Relaxed surfaces of AlCu3 (Fm-3m)

Miller indices refer to the conventional cell with roughly a = 5.8 Å. A slab's termination, or an adsorbate's site, needn't be the most stable one. Unless it was free, the lattice is the bulk crystal's, which may come from another functional.

A (110) slab (5 Al and 15 Cu atoms), relaxed in r2SCAN:
20
Lattice="4.0882 0 0 0 5.7816 0 0 0 22.3164" pbc="T T F"
Al 0 0 6.984
Cu 2.044 1.395 7.101
Cu 2.044 4.386 7.101
Cu 0 2.891 7.153
Cu 0 1.411 9.122
Al 2.044 2.891 9.058
Cu 0 4.371 9.122
Cu 2.044 0 9.194
Al 0 0 11.158
Cu 2.044 1.498 11.158
Cu 0 2.891 11.158
Cu 2.044 4.284 11.158
Cu 2.044 0 13.123
Cu 0 1.411 13.194
Cu 0 4.371 13.194
Al 2.044 2.891 13.258
Cu 2.044 1.395 15.216
Cu 0 2.891 15.164
Cu 2.044 4.386 15.216
Al 0 0 15.332

A (110) slab with O added as an adsorbate (10 Al, 30 Cu and 1 O atoms), relaxed in r2SCAN with the first 24 atoms held:
41
Lattice="4.0882 5.7816 0 -4.0882 5.7816 0 0 0 22.3164" pbc="T T F"
Al 0 0 5.734
Al 0 5.782 5.734
Cu 0 2.891 5.903
Cu -2.044 4.386 5.851
Cu 2.044 4.386 5.851
Cu -2.044 7.177 5.851
Cu 2.044 7.177 5.851
Cu 0 8.672 5.903
Al -2.044 2.891 7.808
Al 2.044 2.891 7.808
Cu 0 1.411 7.872
Cu 0 4.371 7.872
Cu -2.044 5.782 7.944
Cu 2.044 5.782 7.944
Cu 0 7.193 7.872
Cu 0 10.152 7.872
Al 0 0 9.908
Cu 0 2.891 9.908
Cu -2.044 4.284 9.908
Cu 2.044 4.284 9.908
Al 0 5.782 9.908
Cu -2.044 7.279 9.908
Cu 2.044 7.279 9.908
Cu 0 8.672 9.908
Cu -0.089 1.406 11.939
Cu -2.119 5.796 11.92
Cu 1.941 5.807 11.869
Al 1.979 2.879 11.997
Cu -0.071 4.322 11.971
Cu -0.109 7.203 11.969
Al 1.957 8.656 11.968
Cu -0.081 10.19 11.957
Cu -1.977 4.31 13.929
Cu 2.061 4.418 13.92
Cu 2.044 7.182 13.949
Cu 0.035 8.712 13.932
Cu 0.035 2.931 13.975
Al 0.025 5.775 14.073
Cu -1.958 7.219 14.061
Al 0.052 11.378 14.227
O 0.367 1.34 15.014

A (110) slab with O added as an adsorbate (10 Al, 30 Cu and 1 O atoms), relaxed in r2SCAN with the first 24 atoms held:
41
Lattice="4.0882 5.7816 0 -4.0882 5.7816 0 0 0 22.3164" pbc="T T F"
Al 0 0 5.734
Al 0 5.782 5.734
Cu 0 2.891 5.903
Cu -2.044 4.386 5.851
Cu 2.044 4.386 5.851
Cu -2.044 7.177 5.851
Cu 2.044 7.177 5.851
Cu 0 8.672 5.903
Al -2.044 2.891 7.808
Al 2.044 2.891 7.808
Cu 0 1.411 7.872
Cu 0 4.371 7.872
Cu -2.044 5.782 7.944
Cu 2.044 5.782 7.944
Cu 0 7.193 7.872
Cu 0 10.152 7.872
Al 0 0 9.908
Cu 0 2.891 9.908
Cu -2.044 4.284 9.908
Cu 2.044 4.284 9.908
Al 0 5.782 9.908
Cu -2.044 7.279 9.908
Cu 2.044 7.279 9.908
Cu 0 8.672 9.908
Cu 2.044 5.782 11.816
Al 2.044 2.98 11.936
Cu -2.044 5.782 11.872
Al 2.044 8.583 11.936
Cu 0.03 1.37 12.028
Cu -0.03 4.411 12.028
Cu -0.03 7.152 12.028
Cu 0.03 10.193 12.028
Cu 0 2.891 13.945
Cu -2.044 4.065 13.863
Cu -2.044 7.498 13.863
Cu 0 8.672 13.945
Cu 2.044 4.499 13.981
Cu 2.044 7.065 13.981
Al -3.835 5.782 14.248
Al -0.254 5.782 14.248
O -2.044 5.782 14.951

A (110) slab with O added as an adsorbate (10 Al, 30 Cu and 1 O atoms), relaxed in r2SCAN with the first 24 atoms held:
41
Lattice="4.0882 5.7816 0 -4.0882 5.7816 0 0 0 22.3164" pbc="T T F"
Al 0 0 5.734
Al 0 5.782 5.734
Cu 0 2.891 5.903
Cu -2.044 4.386 5.851
Cu 2.044 4.386 5.851
Cu -2.044 7.177 5.851
Cu 2.044 7.177 5.851
Cu 0 8.672 5.903
Al -2.044 2.891 7.808
Al 2.044 2.891 7.808
Cu 0 1.411 7.872
Cu 0 4.371 7.872
Cu -2.044 5.782 7.944
Cu 2.044 5.782 7.944
Cu 0 7.193 7.872
Cu 0 10.152 7.872
Al 0 0 9.908
Cu 0 2.891 9.908
Cu -2.044 4.284 9.908
Cu 2.044 4.284 9.908
Al 0 5.782 9.908
Cu -2.044 7.279 9.908
Cu 2.044 7.279 9.908
Cu 0 8.672 9.908
Cu -0.032 4.376 11.933
Cu -2.071 5.782 11.898
Cu 1.999 5.782 11.852
Cu -0.032 7.187 11.933
Cu -0.046 1.383 11.991
Al 1.999 2.868 11.996
Al 1.999 8.695 11.996
Cu -0.046 10.18 11.991
Cu -0.066 2.932 13.888
Cu 1.984 4.35 13.944
Cu 1.984 7.213 13.944
Cu -0.066 8.631 13.888
Cu -2.07 4.291 14.008
Al 0 5.782 14.03
Cu -2.07 7.273 14.008
Al 3.935 5.782 14.182
O -2.759 5.782 15.09
